Relaxed crystal structures

CuTe (Pmmn), relaxed in HSE06:
{"group": "Pmmn", "origin": 2, "cell": {"a": 3.129, "b": 4.102, "c": 7.613}, "sites": [["Cu", "2b", 0.25, 0.75, 0.4578], ["Te", "2a", 0.25, 0.25, 0.2456]]}

CuTe (P-6m2), relaxed in HSE06:
{"group": "P-6m2", "cell": {"a": 4.384, "c": 3.121}, "sites": [["Cu", "1a", 0, 0, 0], ["Te", "1c", "1/3", "2/3", 0]]}
